Relaxed surfaces of TmHfN2 (P63/mmc)

Miller indices refer to the conventional cell with roughly a = 3.2 Å, c = 11.2 Å. A slab's termination, or an adsorbate's site, needn't be the most stable one. Unless it was free, the lattice is the bulk crystal's, which may come from another functional.

A (10-10) slab (8 Hf, 16 N and 8 Tm atoms), relaxed in r2SCAN:
32
Lattice="3.237 0 0 0 10.9955 0 0 0 27.4476" pbc="T T F"
Hf 1.618 8.247 7.956
N 0 6.873 8.527
N 0 9.621 8.527
Tm 1.618 5.533 9.524
Tm 1.618 10.96 9.524
N 0 1.352 10.488
N 0 4.146 10.488
Hf 0 8.247 10.523
Hf 1.618 2.749 11.258
N 1.618 6.859 11.378
N 1.618 9.634 11.378
Tm 0 5.501 12.337
Tm 0 10.992 12.337
N 1.618 1.431 13.209
N 1.618 4.067 13.209
Hf 1.618 8.247 13.258
Hf 0 2.749 14.19
N 0 6.929 14.239
N 0 9.564 14.239
Tm 1.618 0.004 15.111
Tm 1.618 5.494 15.111
N 0 1.361 16.07
N 0 4.136 16.07
Hf 0 8.247 16.19
Hf 1.618 2.749 16.925
N 1.618 6.85 16.959
N 1.618 9.643 16.959
Tm 0 0.035 17.923
Tm 0 5.462 17.923
N 1.618 1.375 18.92
N 1.618 4.123 18.92
Hf 0 2.749 19.491

A (10-11) slab (16 Hf, 32 N and 16 Tm atoms), relaxed in r2SCAN:
64
Lattice="6.4739 0 0 1.6185 11.3473 0 0 0 26.1656" pbc="T T F"
Tm 6.474 0.254 7.753
Hf 3.254 8.359 8.136
Hf 6.457 8.361 8.136
N 4.857 6.879 8.349
N 1.617 6.927 8.396
N 1.619 9.668 8.914
N 1.484 1.14 8.998
N 4.991 1.137 8.998
Tm 3.236 5.355 9.02
Tm 6.475 5.364 9.023
N 4.855 9.471 9.084
N 1.632 3.809 9.613
N 4.842 3.804 9.609
Hf 3.238 2.204 9.922
Hf 6.473 2.28 10.08
Tm 3.267 10.671 10.323
Tm 6.444 10.67 10.324
Hf 1.619 7.737 10.673
Hf 4.855 7.747 10.662
N 3.234 6.194 11.146
N 6.477 6.19 11.147
N 3.237 0.467 11.532
N 6.474 0.456 11.606
Tm 1.626 4.637 11.742
Tm 4.848 4.638 11.737
N 3.236 8.84 11.858
N 6.475 8.839 11.858
N 3.237 3.019 12.212
N 6.475 3.043 12.248
Hf 1.627 1.497 12.85
Hf 4.846 1.498 12.852
Tm 1.618 9.973 13.073
Tm 4.856 9.951 13.092
Hf 3.228 7.08 13.316
Hf 6.483 7.079 13.313
N 4.855 5.535 13.917
N 1.619 5.558 13.954
N 3.238 11.085 14.308
N 6.473 11.085 14.307
Tm 3.229 3.94 14.424
Tm 6.482 3.939 14.428
N 1.619 8.11 14.634
N 4.855 8.121 14.559
N 1.621 2.383 15.02
N 4.853 2.388 15.019
Hf 3.236 0.84 15.493
Hf 6.475 0.83 15.504
Tm 3.207 9.254 15.842
Tm 6.504 9.254 15.842
Hf 4.856 6.297 16.085
Hf 1.617 6.373 16.243
N 3.224 4.768 16.552
N 6.488 4.773 16.557
Tm 1.619 3.222 17.145
Tm 4.854 3.213 17.143
N 1.619 10.454 17.082
N 3.372 7.437 17.168
N 6.339 7.44 17.167
N 4.855 10.256 17.252
N 3.238 1.65 17.77
N 6.473 1.699 17.817
Hf 1.601 0.218 18.029
Hf 4.872 0.216 18.03
Tm 4.855 8.323 18.412

A (20-21) slab (16 Hf, 32 N and 16 Tm atoms, net moment 2 μB), relaxed in r2SCAN with the first 27 atoms held:
64
Lattice="3.237 0 0 1.6185 22.169 0 0 0 28.0453" pbc="T T F"
Hf 3.237 18.615 11.821
Tm 3.237 4.745 11.937
Hf 1.618 13.043 12.053
N 1.618 0.567 12.347
Tm 3.237 10.198 12.632
N 1.618 17.165 12.578
N 1.618 3.232 12.686
N 1.618 19.829 12.918
Hf 1.618 7.353 13.212
Tm 3.237 15.652 13.327
Hf 3.237 1.782 13.443
N 1.618 11.475 13.737
N 3.237 5.903 13.969
Tm 3.237 21.106 14.023
N 1.618 14.139 14.077
N 3.237 8.567 14.308
Hf 1.618 18.261 14.602
Tm 1.618 4.39 14.718
Hf 3.237 12.689 14.834
N 3.237 0.213 15.127
Tm 1.618 9.844 15.413
N 3.237 16.81 15.359
N 3.237 2.877 15.467
N 3.237 19.475 15.699
Hf 3.237 6.999 15.992
Tm 1.618 15.297 16.108
Hf 1.618 1.427 16.224
Hf 1.618 8.043 7.954
N 3.237 6.601 8.344
Tm 3.237 21.855 8.498
N 3.237 9.331 8.703
Tm 1.618 5.132 9.158
Hf 1.618 18.887 9.258
N 3.237 0.821 9.525
N 3.237 17.491 9.693
N 3.237 3.628 9.936
Tm 1.618 10.56 9.865
N 3.237 20.238 10.04
Hf 3.237 7.709 10.475
Hf 1.618 2.177 10.586
Tm 1.618 16.006 10.57
N 3.237 11.775 11.012
N 1.618 6.22 11.166
Tm 1.618 21.468 11.268
N 3.237 14.554 11.363
N 1.618 8.967 11.516
N 3.237 11.049 16.529
N 1.618 5.511 16.663
N 3.237 13.78 16.87
N 1.618 8.248 17.01
Tm 1.618 20.702 16.97
Tm 3.237 4.046 17.481
Hf 3.237 17.87 17.547
Hf 1.618 12.291 17.572
N 3.237 22.116 17.968
N 1.618 18.911 18.129
Tm 3.237 9.449 18.184
N 1.618 16.193 18.156
N 1.618 2.63 18.332
Hf 3.237 1.18 18.74
Tm 3.237 14.866 18.914
N 1.618 10.625 19.332
N 1.618 13.32 19.727
Hf 3.237 11.931 20.102

A (10-12) slab (10 Hf, 20 N and 10 Tm atoms, net moment 2.1 μB), relaxed in r2SCAN:
40
Lattice="3.237 0 0 0 12.3424 0 0 0 28.2317" pbc="T T F"
N 0 7.327 7.933
N 1.618 4.01 8.888
Hf 0 5.617 8.85
Tm 1.618 8.417 8.858
Tm 0 2.4 9.117
N 1.618 0.586 9.364
Hf 0 11.521 9.695
N 1.618 6.377 10.207
N 0 9.371 10.534
N 0 2.761 11.347
Hf 1.618 4.352 11.287
Tm 0 7.303 11.607
Tm 1.618 1.155 11.682
N 0 11.767 11.801
Hf 1.618 10.103 12.01
N 0 5.165 12.637
N 1.618 8.08 13.062
Hf 0 3.098 13.721
N 1.618 1.467 13.957
Tm 1.618 5.975 14.116
Tm 0 12.147 14.116
N 1.618 10.484 14.275
Hf 0 8.852 14.51
N 1.618 3.871 15.17
N 0 6.786 15.595
Hf 1.618 1.847 16.222
N 0 0.184 16.431
Tm 1.618 10.795 16.549
Tm 0 4.647 16.625
Hf 1.618 7.599 16.945
N 0 9.19 16.885
N 0 2.58 17.698
N 1.618 5.574 18.025
Hf 0 0.43 18.537
N 1.618 11.365 18.867
Tm 0 9.551 19.114
N 1.618 7.941 19.343
Tm 1.618 3.534 19.374
Hf 0 6.333 19.382
N 0 4.624 20.298
